Relaxed point defects in TeSO4 (Cc)

Each is one defect in a periodic cell, named by the atoms that it adds and removes. Nearby atoms may have rearranged, and its site needn't be the most stable one. Unless it was free, the lattice is the bulk crystal's, which may come from another functional.

N in place of one O atom (NO39S10Te10, charge -1), loosely relaxed in r2SCAN:
60
Lattice="-0.6797 -6.1572 7.5817 -0.6797 6.1572 7.5817 -10.0407 0 3.7437" pbc="T T T"
O -0.956 0.619 1.38
O -2.056 -0.596 3.27
Te -2.215 1.38 3.757
O -4.961 -1.591 4.457
S -6.541 -1.539 4.705
O -2.99 3.122 4.958
O -3.192 0.594 5.177
O -8.176 1.166 5.277
Te -3.344 -1.392 5.7
O -2.186 -4.57 6.33
O -6.076 1.62 6.342
S -7.706 1.544 6.646
O -4.099 -3.124 6.889
O -8.046 3.002 6.864
O -1.606 -1.219 7.009
O -4.391 -0.596 7.06
O -9.266 -1.16 7.152
Te -4.525 1.407 7.536
O -7.175 -1.623 8.215
O -3.257 4.525 8.246
S -1.046 -1.576 8.411
S -8.808 -1.567 8.513
O -1.521 -3.061 8.637
S -4.899 4.599 8.563
O -9.129 -3.038 8.69
O -5.205 3.105 8.775
O -5.52 0.611 8.944
O -10.403 1.199 8.995
O -6.54 -4.988 9.058
O -2.661 1.199 9.053
Te -5.647 -1.374 9.435
Te -9.537 4.791 9.423
Te -1.728 4.791 9.434
O -4.455 -4.572 10.142
O -8.333 1.63 10.084
S -6.08 -4.609 10.422
S -9.952 1.55 10.376
S -2.184 1.565 10.419
O -6.383 -3.127 10.626
O -10.287 3.015 10.616
O -2.48 3.042 10.641
O -6.673 -0.594 10.821
O -10.544 5.564 10.816
O -7.687 4.971 10.902
O -3.831 -1.155 10.993
Te -10.689 -4.692 11.319
Te -6.816 1.407 11.332
N -9.537 -1.692 11.852
O -1.742 -1.599 12.052
S -3.353 -1.554 12.35
O -7.558 3.131 12.496
O -7.86 0.628 12.692
O -4.978 1.197 12.88
Te -8.071 -1.429 13.061
O -10.606 1.608 13.859
S -4.479 1.552 14.239
O -9.013 -0.612 14.556
O -6.065 -1.173 14.816
Te -9.064 1.328 15.058
O -10.081 0.602 16.487

N in place of one O atom (NO39S10Te10, charge +1), loosely relaxed in r2SCAN:
60
Lattice="-0.6797 -6.1572 7.5817 -0.6797 6.1572 7.5817 -10.0407 0 3.7437" pbc="T T T"
O -0.974 0.557 1.314
O -2.154 -0.627 3.254
Te -2.243 1.388 3.737
O -4.981 -1.606 4.302
S -6.626 -1.544 4.671
O -2.927 3.095 4.947
O -3.302 0.602 5.106
O -8.131 1.187 5.215
Te -3.504 -1.382 5.521
O -2.131 -4.519 6.3
O -6.051 1.638 6.306
S -7.692 1.565 6.586
O -4.148 -3.178 6.723
O -8.007 3.043 6.796
O -4.504 -0.644 6.949
O -9.353 -1.235 7.206
O -1.676 -0.956 7.251
Te -4.546 1.328 7.506
S -0.82 -1.6 8.219
O -3.311 4.463 8.239
O -7.258 -1.625 8.268
S -4.917 4.555 8.493
S -8.864 -1.57 8.574
O -5.287 3.093 8.684
O -9.17 -3.051 8.831
O -1.373 -2.771 8.852
O -5.547 0.565 8.92
O -10.454 1.159 9.017
O -6.569 -4.959 9.071
O -2.645 1.079 9.149
Te -9.478 4.685 9.312
Te -5.668 -1.416 9.43
Te -1.795 4.693 9.498
O -4.474 -4.527 10.115
O -8.383 1.487 10.156
S -6.083 -4.591 10.438
S -9.998 1.543 10.388
S -2.185 1.511 10.489
O -10.241 3.049 10.542
O -2.525 3.013 10.649
O -6.404 -3.113 10.659
O -10.565 5.457 10.726
O -3.787 -1.259 10.895
O -6.623 -0.607 10.864
O -7.783 5.014 10.896
Te -10.652 -4.989 11.196
Te -6.762 1.365 11.3
O -1.684 -1.63 11.954
N -9.503 -1.091 12.102
S -3.305 -1.585 12.266
O -7.596 3.147 12.459
O -4.807 1.21 12.641
O -7.57 0.637 12.855
Te -7.799 -1.33 13.303
O -10.606 1.584 13.967
S -4.459 1.524 14.061
O -6.005 -1.215 14.67
O -8.779 -0.567 14.734
Te -9.043 1.427 15.182
O -10.063 0.571 16.552

N in place of one O atom (NO39S10Te10, atomic moments summing to 0.7 μB), loosely relaxed in r2SCAN:
60
Lattice="-0.6797 -6.1572 7.5817 -0.6797 6.1572 7.5817 -10.0407 0 3.7437" pbc="T T T"
O -0.963 0.588 1.358
O -2.105 -0.608 3.27
Te -2.233 1.383 3.752
O -4.944 -1.611 4.394
S -6.567 -1.549 4.691
O -2.964 3.114 4.958
O -3.267 0.604 5.139
O -8.14 1.152 5.23
Te -3.424 -1.378 5.625
O -2.168 -4.566 6.326
O -6.074 1.648 6.329
S -7.707 1.553 6.602
O -4.121 -3.143 6.822
O -8.059 3.021 6.789
O -4.475 -0.611 6.996
O -9.295 -1.173 7.181
O -1.675 -1.018 7.228
Te -4.547 1.388 7.536
O -7.204 -1.63 8.236
O -3.277 4.493 8.263
S -0.946 -1.586 8.393
S -8.825 -1.57 8.539
S -4.911 4.584 8.56
O -9.142 -3.05 8.732
O -1.423 -2.978 8.706
O -5.234 3.092 8.75
O -5.548 0.591 8.933
O -10.44 1.184 9.03
O -6.549 -4.975 9.057
O -2.688 1.152 9.128
Te -5.655 -1.392 9.428
Te -9.506 4.753 9.365
Te -1.758 4.74 9.476
O -4.46 -4.543 10.127
O -8.349 1.594 10.102
S -6.081 -4.599 10.421
S -9.966 1.566 10.393
S -2.197 1.55 10.473
O -6.394 -3.119 10.636
O -10.26 3.055 10.586
O -2.503 3.04 10.67
O -6.657 -0.603 10.837
O -10.53 5.534 10.784
O -7.705 4.974 10.897
O -3.812 -1.184 10.967
Te -10.666 -4.848 11.265
Te -6.793 1.385 11.308
N -9.47 -1.493 11.883
O -1.712 -1.609 12.018
S -3.334 -1.563 12.326
O -7.561 3.137 12.497
O -7.775 0.629 12.731
O -4.933 1.171 12.817
Te -7.976 -1.376 13.148
O -10.621 1.604 13.902
S -4.481 1.539 14.19
O -8.956 -0.599 14.602
O -6.056 -1.168 14.805
Te -9.059 1.37 15.092
O -10.067 0.596 16.51

In in place of one S atom (InO40S9Te10, charge -3), loosely relaxed in r2SCAN:
60
Lattice="-0.6797 -6.1572 7.5817 -0.6797 6.1572 7.5817 -10.0407 0 3.7437" pbc="T T T"
O -0.882 0.466 1.513
O -2.031 -0.634 3.323
Te -2.19 1.343 3.7
S -6.814 -1.541 4.498
O -5.35 -1.333 4.454
O -3.16 3.099 4.88
O -3.108 0.604 5.186
O -8.148 1.254 5.295
Te -3.15 -1.422 5.631
O -5.995 1.462 6.313
O -1.549 -1.444 6.491
S -7.628 1.555 6.655
O -4.139 -3.136 6.938
O -7.8 3.029 6.915
O -4.191 -0.585 7.081
O -9.27 -1.201 7.169
Te -4.409 1.355 7.467
Te -0.818 -4.501 7.77
O -7.15 -1.538 8.182
O -3.266 4.556 8.329
S -8.754 -1.565 8.531
S -4.896 4.584 8.658
O -1.682 -3.279 8.84
O -8.998 -3.039 8.754
In -1.362 -1.099 8.779
O -10.307 1.223 8.806
O -5.207 3.097 8.754
O -5.335 0.603 8.961
O -2.544 1.764 8.953
O -6.579 -5.037 9.102
Te -5.565 -1.363 9.413
Te -9.619 4.761 9.448
Te -1.68 4.716 9.479
O -8.295 1.572 9.992
O -4.475 -4.686 10.12
S -9.91 1.436 10.238
S -2.131 1.654 10.393
S -6.083 -4.638 10.451
O -6.337 -3.153 10.628
O -10.3 2.843 10.609
O -7.841 4.772 10.554
O -6.657 -0.585 10.753
O -10.546 5.466 10.87
O -4.006 -1.142 10.952
O -2.416 3.038 10.951
Te -6.791 1.445 11.284
O -9.276 -1.788 11.971
O -2.008 -1.531 12.112
S -3.549 -1.566 12.346
O -7.703 3.085 12.33
O -7.822 0.615 12.627
O -5.047 1.266 12.852
Te -7.875 -1.41 13.067
O -10.54 1.741 13.927
O -2.997 1.446 14.02
S -4.597 1.551 14.269
O -8.898 -0.607 14.528
O -6.061 -1.079 14.944
Te -9.005 1.293 15.093
O -10.072 0.572 16.473

In in place of one S atom (InO40S9Te10, charge -1), loosely relaxed in r2SCAN:
60
Lattice="-0.6797 -6.1572 7.5817 -0.6797 6.1572 7.5817 -10.0407 0 3.7437" pbc="T T T"
O -0.981 0.407 1.438
O -2.12 -0.804 3.223
Te -2.112 1.188 3.657
O -5.194 -1.478 4.338
S -6.665 -1.532 4.552
O -3.138 0.61 5.143
O -8.229 1.315 5.375
Te -3.267 -1.36 5.767
O -6.057 1.688 6.322
O -2.283 -4.528 6.451
S -7.722 1.637 6.733
O -4.571 -0.539 6.936
O -4.207 -3.093 6.977
O -1.895 -1.123 6.985
O -7.987 3.087 7.016
O -9.445 -1.315 7.145
Te -4.564 1.391 7.489
Te -0.832 -4.533 7.801
O -3.251 4.426 8.155
O -7.441 -1.35 8.334
S -4.866 4.588 8.425
S -9.022 -1.513 8.574
O -5.258 3.128 8.675
O -9.147 -2.992 8.901
O -10.316 1.261 8.887
O -6.455 -4.913 9.006
O -1.695 -3.345 8.969
In -1.619 -1.292 9.05
O -5.471 0.636 8.975
O -2.362 0.747 9.223
Te -5.724 -1.354 9.351
Te -1.728 4.634 9.376
Te -9.453 4.84 9.521
O -4.412 -4.658 10.104
O -8.296 1.446 10.099
O -3.713 -1.439 10.307
S -9.93 1.467 10.326
S -5.99 -4.621 10.425
O -2.648 2.815 10.444
S -2.068 1.439 10.576
O -7.788 4.88 10.599
O -6.282 -3.159 10.677
O -10.186 2.912 10.665
O -10.609 5.508 10.784
O -6.48 -0.596 10.919
Te -6.751 1.431 11.331
O -1.679 -1.402 11.377
S -3.18 -1.531 11.787
O -3.403 -2.951 12.231
O -9.641 -1.315 12.347
O -7.698 3.154 12.364
O -7.717 0.668 12.77
O -4.96 1.368 12.817
Te -8.014 -1.292 13.216
O -10.546 1.645 14.114
S -4.581 1.611 14.252
O -5.951 -1.214 14.63
O -8.709 -0.484 14.817
Te -8.9 1.442 15.292
O -9.884 0.653 16.7

In in place of one S atom (InO40S9Te10, charge -2, atomic moments summing to 0.7 μB), loosely relaxed in r2SCAN:
60
Lattice="-0.6797 -6.1572 7.5817 -0.6797 6.1572 7.5817 -10.0407 0 3.7437" pbc="T T T"
O -0.703 0.372 1.537
O -2.005 -0.816 3.229
Te -2.049 1.182 3.652
S -6.875 -1.522 4.593
O -5.419 -1.273 4.567
O -3.047 0.601 5.159
Te -3.291 -1.365 5.781
S -8.144 1.619 6.338
O -6.748 1.122 6.352
O -8.137 3.1 6.754
O -1.791 -1.32 6.88
O -4.22 -2.994 7.044
O -9.368 -1.527 7.139
O -4.375 -0.465 7.074
Te -4.463 1.549 7.449
Te -0.906 -4.566 7.723
O -3.124 4.415 8.172
S -4.724 4.648 8.297
O -7.571 -0.927 8.486
S -9.021 -1.535 8.614
O -5.181 3.232 8.684
O -10.314 1.299 8.85
O -1.656 -3.373 8.965
O -8.817 -2.991 8.998
In -1.615 -1.323 8.984
O -5.376 0.769 8.968
O -6.527 -5.169 9.284
Te -5.705 -1.158 9.268
O -2.157 0.729 9.279
Te -1.581 4.594 9.4
Te -9.456 4.774 9.488
O -4.386 -4.727 10.116
O -3.694 -1.469 10.144
O -8.404 1.357 10.218
S -9.983 1.46 10.327
O -2.462 2.79 10.494
S -5.93 -4.598 10.573
O -6.208 -3.129 10.589
S -1.842 1.419 10.615
O -10.224 2.926 10.648
O -7.813 4.673 10.561
O -10.594 5.489 10.744
O -6.292 -0.497 10.948
O -1.712 -1.439 11.332
Te -6.73 1.487 11.4
S -3.223 -1.529 11.665
O -3.483 -2.923 12.152
O -9.086 -4.432 12.315
O -9.626 -1.12 12.373
O -7.757 3.153 12.494
O -5.035 1.689 12.709
O -7.6 0.656 12.842
Te -7.993 -1.34 13.187
O -10.336 1.677 14.157
S -4.99 1.668 14.274
O -5.73 -1.331 14.444
O -3.624 1.063 14.54
O -8.503 -0.566 14.881
Te -8.7 1.359 15.37
O -9.851 0.6 16.658

Ga in place of one Te atom (GaO40S10Te9, charge -3), loosely relaxed in r2SCAN:
60
Lattice="-0.6797 -6.1572 7.5817 -0.6797 6.1572 7.5817 -10.0407 0 3.7437" pbc="T T T"
O -0.999 0.722 1.543
O -2.05 -0.678 3.288
Te -2.149 1.244 3.641
O -4.868 -1.628 4.401
S -6.473 -1.576 4.733
O -3.201 0.555 5.117
O -7.967 1.018 5.351
Te -3.325 -1.423 5.659
O -5.894 1.703 6.365
O -4.3 -3.085 6.724
S -7.535 1.51 6.652
O -7.941 2.988 6.793
O -4.366 -0.595 7.019
O -9.145 -1.172 7.095
O -1.648 -1.069 7.258
Te -4.362 1.392 7.534
O -3.242 4.644 8.148
O -7.075 -1.623 8.189
S -8.699 -1.578 8.451
S -4.842 4.614 8.492
O -9.02 -3.052 8.641
S -1.214 -1.338 8.677
O -5.068 3.12 8.747
O -5.407 0.613 8.927
O -10.389 1.019 8.906
O -6.595 -5.078 9.135
O -1.72 -2.642 9.1
O -2.673 1.141 9.125
Te -1.638 5.018 9.273
Te -5.54 -1.358 9.43
Te -9.709 4.751 9.499
O -4.444 -4.672 10.061
O -8.44 1.665 10.106
S -9.999 1.439 10.304
S -6.035 -4.644 10.443
S -2.195 1.536 10.499
O -10.506 2.87 10.502
O -6.3 -3.15 10.594
O -2.503 2.967 10.7
O -6.638 -0.605 10.775
O -10.636 5.503 10.899
O -3.9 -1.059 10.992
O -7.659 4.901 10.958
Ga -10.563 -4.454 11.215
Te -6.783 1.396 11.352
O -9.554 -1.655 12.018
O -1.846 -1.573 12.07
S -3.477 -1.511 12.374
O -3.831 -2.949 12.527
O -7.89 0.571 12.646
O -7.478 3.102 12.578
O -5.188 1.224 12.679
Te -8.019 -1.455 13.127
O -3.134 1.58 13.817
O -10.581 1.588 13.88
S -4.588 1.579 14.106
O -8.956 -0.686 14.589
O -6.072 -1.226 14.734
Te -9.08 1.288 15.086
O -10.127 0.545 16.466

Ga in place of one Te atom (GaO40S10Te9, charge -1), loosely relaxed in r2SCAN:
60
Lattice="-0.6797 -6.1572 7.5817 -0.6797 6.1572 7.5817 -10.0407 0 3.7437" pbc="T T T"
O -1.043 0.535 1.62
O -2.169 -0.706 3.406
Te -2.26 1.298 3.798
O -4.899 -1.632 4.467
S -6.5 -1.553 4.68
O -8.205 1.388 4.813
O -3.007 3.116 4.992
O -3.25 0.577 5.239
Te -3.338 -1.463 5.722
O -6.198 1.505 6.163
S -7.832 1.565 6.275
O -2.039 -4.545 6.397
O -8.071 3.022 6.639
O -3.993 -3.126 6.917
O -9.284 -1.189 7.113
O -1.499 -1.193 7.123
O -4.406 -0.639 7.076
Te -4.623 1.349 7.457
Ga -0.742 -4.899 7.8
O -7.227 -1.632 8.24
O -3.392 4.555 8.272
O -1.055 -3.139 8.549
S -0.966 -1.633 8.454
S -8.846 -1.549 8.498
S -4.997 4.601 8.494
O -9.195 -3.014 8.715
O -5.351 3.126 8.667
O -5.626 0.606 8.877
O -6.546 -4.899 9.014
O -2.747 1.18 8.97
O -10.388 1.239 9.073
Te -5.667 -1.383 9.446
Te -9.582 4.85 9.506
Te -1.824 4.807 9.499
O -4.47 -4.617 10.153
O -8.308 1.637 10.18
S -6.101 -4.599 10.4
S -2.327 1.477 10.383
S -9.946 1.579 10.455
O -6.355 -3.11 10.651
O -2.648 2.913 10.677
O -10.265 3.046 10.695
O -3.803 -1.265 10.912
O -6.628 -0.575 10.862
O -7.591 4.905 10.857
O -10.44 5.628 10.957
Te -6.735 1.444 11.348
O -9.427 -1.382 11.915
O -1.791 -1.539 12.14
S -3.41 -1.57 12.333
O -7.515 3.132 12.532
O -7.68 0.651 12.788
O -4.775 1.327 12.764
Te -7.898 -1.322 13.191
O -10.703 1.553 13.873
S -4.27 1.552 14.171
O -8.943 -0.593 14.596
O -6.097 -1.162 14.688
Te -9.167 1.396 15.076
O -10.097 0.642 16.536

Ga in place of one Te atom (GaO40S10Te9, charge -2, atomic moments summing to 0.7 μB), loosely relaxed in r2SCAN:
60
Lattice="-0.6797 -6.1572 7.5817 -0.6797 6.1572 7.5817 -10.0407 0 3.7437" pbc="T T T"
O -1.026 0.55 1.622
O -2.1 -0.701 3.433
Te -2.184 1.282 3.794
O -4.933 -1.6 4.479
S -6.53 -1.556 4.778
O -2.992 3.122 4.993
O -3.251 0.589 5.215
O -6.49 1.58 5.592
Te -3.362 -1.409 5.718
S -7.962 1.578 5.769
O -2.124 -4.476 6.337
O -4.102 -3.138 6.867
O -4.433 -0.623 7.067
O -9.235 -1.189 7.175
O -1.629 -1.045 7.203
Te -4.542 1.399 7.518
Ga -0.893 -4.847 7.716
O -7.129 -1.546 8.229
O -3.303 4.55 8.306
S -8.736 -1.559 8.533
S -1.124 -1.559 8.523
O -1.366 -3.037 8.574
S -4.923 4.569 8.558
O -9.002 -3.041 8.746
O -5.186 3.1 8.868
O -5.442 0.599 9.029
O -6.455 -5.018 9.06
O -10.416 1.143 9.133
O -2.579 1.075 9.241
Te -5.56 -1.351 9.449
Te -1.754 4.812 9.519
Te -9.588 4.856 9.534
O -4.371 -4.605 10.143
O -8.32 1.606 10.166
S -6.01 -4.632 10.428
S -9.944 1.537 10.492
O -6.304 -3.153 10.612
S -2.13 1.515 10.572
O -10.275 3.002 10.704
O -2.488 2.97 10.773
O -6.617 -0.621 10.857
O -10.596 5.613 10.887
O -3.801 -1.209 10.974
O -7.694 4.976 10.995
Te -6.761 1.375 11.367
O -9.146 -4.46 11.863
O -9.546 -1.404 11.913
O -1.75 -1.593 12.115
S -3.362 -1.569 12.369
O -7.524 3.122 12.57
O -7.762 0.599 12.76
O -4.855 1.249 12.783
Te -8.029 -1.456 13.164
O -8.967 -3.17 13.989
O -10.515 1.654 13.967
S -4.353 1.555 14.172
O -8.945 -0.665 14.63
O -6.06 -1.342 14.746
Te -9.001 1.343 15.133
O -10.039 0.619 16.548

B in place of one Te atom (BO40S10Te9, charge -3), loosely relaxed in r2SCAN:
60
Lattice="-0.6797 -6.1572 7.5817 -0.6797 6.1572 7.5817 -10.0407 0 3.7437" pbc="T T T"
O -1.132 0.308 1.245
O -2 -0.673 3.356
Te -2.109 1.362 3.685
O -4.691 -1.657 4.293
S -6.338 -1.523 4.586
O -8.046 1.484 4.896
O -2.85 3.06 4.868
O -3.12 0.603 5.109
Te -3.197 -1.394 5.576
O -5.858 1.702 6.062
S -7.679 1.729 6.276
O -3.791 -3.197 6.824
O -4.399 -0.675 6.844
O -9.224 -0.888 6.91
O -0.716 5.355 7.165
Te -4.522 1.348 7.346
O -1.706 -0.896 7.366
O -7.226 -1.79 7.979
S -8.8 -1.136 8.35
O -3.271 4.233 8.37
S -4.885 4.432 8.519
O -5.656 0.488 8.61
O -5.322 2.968 8.587
S -1.285 -1.346 8.743
O -1.348 -2.793 8.86
O -9.531 -2.3 8.85
O -10.405 1.202 8.863
O -6.424 -5.228 8.986
Te -5.708 -1.439 9.124
O -2.78 1.235 9.331
Te -9.569 4.883 9.458
Te -1.706 4.576 9.578
O -8.298 1.753 9.852
O -4.375 -4.629 10.07
S -5.997 -4.71 10.334
S -9.866 1.476 10.266
O -6.377 -3.254 10.389
O -6.71 -0.729 10.544
S -2.268 1.513 10.686
O -10.355 2.829 10.658
O -7.491 5.076 10.824
O -3.804 -1.249 10.896
O -2.532 3.009 10.954
Te -6.853 1.259 11.171
O -1.695 -1.532 11.996
S -3.321 -1.59 12.245
O -9.588 -0.997 12.259
O -7.4 3.194 12.343
O -4.84 1.106 12.881
Te -8.049 -0.82 13.359
O -8.037 1.09 13.772
O -10.699 1.533 14.149
O -2.776 1.116 14.15
O -8.553 -2.995 14.25
S -4.444 1.452 14.255
O -5.898 -1.223 14.75
O -9.074 -0.598 15.096
B -2.186 0.288 15.078
Te -9.094 1.406 15.388
O -10.197 0.624 16.878

B in place of one Te atom (BO40S10Te9, charge -1), loosely relaxed in r2SCAN:
60
Lattice="-0.6797 -6.1572 7.5817 -0.6797 6.1572 7.5817 -10.0407 0 3.7437" pbc="T T T"
Te -1.084 -1.1 1.739
O -2.093 -0.498 3.225
Te -2.296 1.45 3.794
O -4.904 -1.628 4.517
S -6.535 -1.544 4.872
O -3.004 3.175 5.04
O -3.224 0.607 5.202
O -8.062 1.166 5.432
Te -3.338 -1.455 5.671
O -5.898 1.634 6.389
S -7.535 1.536 6.726
O -4.05 -3.142 6.819
O -7.831 3.066 6.955
O -9.26 -0.938 7.115
O -4.23 -0.629 7.129
O -1.504 -1.715 7.249
B -1.3 -5.106 7.45
Te -4.363 1.379 7.579
S -0.812 -2.584 8.23
O -7.157 -1.491 8.158
O -3.319 4.628 8.158
S -8.801 -1.464 8.424
O -9.098 -2.948 8.474
S -4.908 4.607 8.542
O -1.867 -5.394 8.753
O -5.149 3.127 8.77
O -5.422 0.621 8.964
O -2.629 1.045 9.133
O -10.513 1.429 9.055
O -6.657 -5.043 9.192
Te -5.679 -1.329 9.447
O -4.546 -4.482 10.21
O -8.471 1.767 10.215
S -2.129 1.626 10.416
S -6.182 -4.558 10.512
S -10.099 1.765 10.459
O -2.477 3.084 10.476
O -6.508 -3.074 10.626
O -10.389 3.236 10.702
O -6.741 -0.536 10.789
O -3.896 -1.137 11.05
O -7.719 4.968 11.112
O -10.469 -3.897 11.211
Te -6.899 1.426 11.374
O -9.422 -1.887 12.009
O -1.805 -1.446 12.132
S -3.433 -1.492 12.417
O -7.902 0.584 12.722
O -7.529 3.133 12.699
O -5.04 1.197 12.801
Te -7.934 -1.499 13.301
O -10.536 1.685 13.754
O -3.004 1.308 13.976
S -4.56 1.49 14.193
O -9.005 -0.627 14.6
O -6.144 -1.197 14.771
Te -9.053 1.419 14.975
O -10.181 0.773 16.358
Te -10.328 -1.057 17.058
O -11.288 -0.218 18.444

B in place of one Te atom (BO40S10Te9, charge -2, atomic moments summing to 0.7 μB), loosely relaxed in r2SCAN:
60
Lattice="-0.6797 -6.1572 7.5817 -0.6797 6.1572 7.5817 -10.0407 0 3.7437" pbc="T T T"
O -2.144 -0.521 3.143
Te -2.366 1.425 3.758
O -4.89 -1.786 4.474
S -6.506 -1.544 4.907
O -3.006 3.205 5.017
O -3.282 0.565 5.145
O -8.102 1.127 5.505
Te -3.27 -1.65 5.563
O -5.965 1.744 6.454
O -4.035 -3.218 6.793
S -7.579 1.567 6.778
O -7.918 3.095 6.959
O -9.365 -0.871 7.217
O -1.506 -1.785 7.334
O -4.586 -0.556 7.35
B -1.229 -5.132 7.422
Te -4.414 1.336 7.596
O -7.181 -1.328 8.122
O -3.306 4.641 8.109
O -9.027 -2.922 8.476
S -8.821 -1.425 8.475
S -4.909 4.704 8.561
O -1.831 -5.392 8.712
O -5.2 3.268 8.834
O -2.562 0.978 9.077
O -10.514 1.417 9.099
O -6.723 -5.111 9.205
O -5.467 0.823 9.155
Te -5.642 -1.153 9.316
Te -1.764 5.049 9.272
O -4.585 -4.478 10.171
O -8.435 1.76 10.205
S -2.089 1.598 10.355
O -2.453 3.053 10.372
S -6.253 -4.564 10.516
S -10.07 1.775 10.471
O -6.584 -3.113 10.596
O -10.328 3.259 10.694
O -6.755 -0.501 10.783
O -3.807 -1.095 11.026
O -10.381 -3.945 11.187
O -7.716 4.971 11.157
Te -6.895 1.396 11.38
S -10.773 -2.648 11.997
O -9.358 -1.908 11.978
O -1.726 -1.507 12.118
S -3.377 -1.477 12.386
O -7.921 0.572 12.737
O -5.01 1.056 12.847
O -7.575 3.168 12.772
Te -7.901 -1.499 13.307
O -10.494 1.689 13.736
O -2.934 1.306 13.948
S -4.492 1.407 14.201
O -9.018 -0.622 14.586
O -6.173 -1.083 14.801
Te -9.013 1.402 14.974
O -10.195 0.774 16.319
Te -10.263 -1.071 17.029
O -11.248 -0.252 18.414

Ti in place of one Te atom (O40S10Te9Ti), loosely relaxed in r2SCAN:
60
Lattice="-0.6797 -6.1572 7.5817 -0.6797 6.1572 7.5817 -10.0407 0 3.7437" pbc="T T T"
O -0.961 0.568 1.466
O -2.163 -0.618 3.366
Te -2.26 1.401 3.832
O -4.893 -1.63 4.437
S -6.498 -1.546 4.651
O -8.215 1.244 4.882
O -2.972 3.115 5.012
O -3.253 0.612 5.233
Te -3.348 -1.412 5.703
O -6.199 1.545 6.189
S -7.84 1.539 6.324
O -3.925 -3.145 6.898
O -4.463 -0.641 7.038
O -9.337 -1.257 7.142
O -1.583 -1.009 7.182
Te -4.666 1.346 7.463
O -0.785 -3.124 8.077
O -7.267 -1.626 8.269
O -3.392 4.537 8.295
S -0.969 -1.645 8.393
S -8.885 -1.559 8.538
S -5.015 4.59 8.465
O -5.369 3.122 8.671
O -9.211 -3.024 8.81
O -5.645 0.595 8.89
O -6.54 -4.88 9.015
O -10.403 1.229 9.012
O -2.736 1.239 9.049
Te -5.703 -1.383 9.458
Te -9.504 4.737 9.465
Te -1.864 4.725 9.548
O -4.492 -4.551 10.187
O -8.343 1.572 10.166
S -6.111 -4.574 10.415
S -2.291 1.53 10.438
S -9.964 1.551 10.41
O -10.259 3.032 10.637
O -6.41 -3.094 10.668
O -2.564 3.026 10.702
O -7.585 4.892 10.815
O -3.786 -1.266 10.931
O -6.628 -0.571 10.897
O -10.384 5.517 10.925
Te -6.746 1.447 11.338
Ti -10.727 -5.009 11.428
O -9.502 -1.122 11.99
O -1.748 -1.558 12.122
S -3.362 -1.557 12.334
O -7.526 3.148 12.513
O -4.817 1.344 12.714
O -7.651 0.679 12.824
Te -7.92 -1.27 13.211
O -2.795 1.407 14.001
O -10.709 1.541 13.968
S -4.361 1.52 14.142
O -8.83 -3.161 14.169
O -6.056 -1.227 14.627
O -8.894 -0.571 14.679
Te -9.141 1.412 15.195
O -10.061 0.611 16.637

Ti in place of one Te atom (O40S10Te9Ti, charge +2), loosely relaxed in r2SCAN:
60
Lattice="-0.6797 -6.1572 7.5817 -0.6797 6.1572 7.5817 -10.0407 0 3.7437" pbc="T T T"
O -0.404 0.785 1.402
O -2.053 -0.503 3.201
Te -2.264 1.441 3.827
O -5.029 -1.493 4.551
S -6.643 -1.573 4.809
O -8.999 0.699 5.045
O -3.033 3.122 4.99
O -3.205 0.614 5.219
Te -3.399 -1.394 5.681
O -6.701 1.498 6.261
O -2.173 -4.578 6.394
S -8.082 1.585 6.721
O -4.074 -3.122 6.87
O -1.445 -1.209 7.032
O -0.671 5.429 6.977
O -9.327 -1.324 7.15
O -4.226 -0.597 7.188
Te -4.372 1.392 7.669
S -0.842 -1.914 8.196
O -3.245 4.73 8.199
O -7.253 -1.399 8.307
S -4.865 4.645 8.433
S -8.848 -1.51 8.56
O -2.67 1.404 8.679
O -5.057 3.168 8.798
O -6.573 -4.812 8.905
O -9.025 -2.997 8.878
O -10.405 1.277 8.907
O -5.414 0.644 9.06
Te -5.659 -1.338 9.508
Te -9.617 4.53 9.519
Te -1.729 4.746 9.479
O -4.597 -4.59 10.177
O -8.417 1.475 10.214
S -2.348 1.596 10.281
S -6.159 -4.558 10.412
S -10.004 1.453 10.353
O -2.594 3.106 10.49
O -6.491 -3.111 10.667
O -10.31 2.956 10.658
Ti -10.534 -4.964 10.857
O -3.76 -1.295 10.861
O -6.578 -0.569 10.981
O -7.804 4.87 10.997
O -10.16 -3.162 11.362
Te -6.73 1.43 11.417
O -1.735 -1.713 12.018
O -9.629 -0.964 12.236
S -3.34 -1.572 12.276
O -7.529 3.086 12.634
O -4.844 1.37 12.671
O -7.607 0.643 12.927
Te -7.979 -1.233 13.322
O -10.908 1.403 13.986
S -4.44 1.574 14.122
O -9.281 -3.196 14.244
O -5.981 -1.341 14.588
O -8.757 -0.568 14.911
Te -8.993 1.432 15.387
O -10.034 0.685 16.81

Ti in place of one Te atom (O40S10Te9Ti, charge -2), loosely relaxed in r2SCAN:
60
Lattice="-0.6797 -6.1572 7.5817 -0.6797 6.1572 7.5817 -10.0407 0 3.7437" pbc="T T T"
O -1.068 0.528 1.624
O -2.15 -0.729 3.417
Te -2.196 1.283 3.758
O -4.883 -1.545 4.408
S -6.489 -1.594 4.731
O -2.857 3.129 4.997
O -8.322 1.292 5.122
O -3.181 0.584 5.236
Te -3.333 -1.436 5.649
O -6.175 1.488 6.189
S -7.773 1.587 6.503
O -2.194 -4.57 6.599
O -7.97 3.066 6.715
O -4.112 -3.094 6.87
O -9.19 -0.995 7.012
O -4.361 -0.615 7.034
O -1.475 -1.188 7.106
Te -4.563 1.365 7.44
O -0.72 5.405 7.487
O -7.163 -1.686 8.134
O -3.371 4.559 8.256
S -0.888 -1.578 8.424
S -8.81 -1.454 8.386
S -4.983 4.596 8.495
O -1.076 -3.077 8.584
O -9.307 -2.856 8.555
O -5.316 3.115 8.675
O -5.577 0.579 8.833
O -2.8 1.096 8.857
O -10.317 1.197 8.982
O -6.545 -5.047 9.072
Te -5.628 -1.452 9.316
Te -1.797 4.771 9.474
O -8.169 1.587 9.986
O -4.424 -4.631 10.15
O -9.591 -5.18 10.151
S -2.294 1.423 10.259
S -9.814 1.582 10.334
S -6.078 -4.632 10.4
O -6.331 -3.124 10.561
O -2.772 2.801 10.598
O -10.084 3.031 10.572
O -6.578 -0.635 10.737
O -3.753 -1.312 10.877
O -7.681 5.051 10.998
Te -6.644 1.367 11.18
Ti -10.73 -4.882 11.547
O -9.354 -1.506 11.78
S -3.436 -1.529 12.333
O -1.834 -1.25 12.284
O -7.416 3.072 12.377
O -7.635 0.604 12.599
O -4.784 1.313 12.764
Te -7.844 -1.318 13.081
O -10.756 1.669 13.61
S -4.438 1.569 14.205
O -8.964 -0.6 14.403
O -6.087 -1.186 14.693
Te -9.311 1.35 14.993
Te -10.327 -0.933 17.283
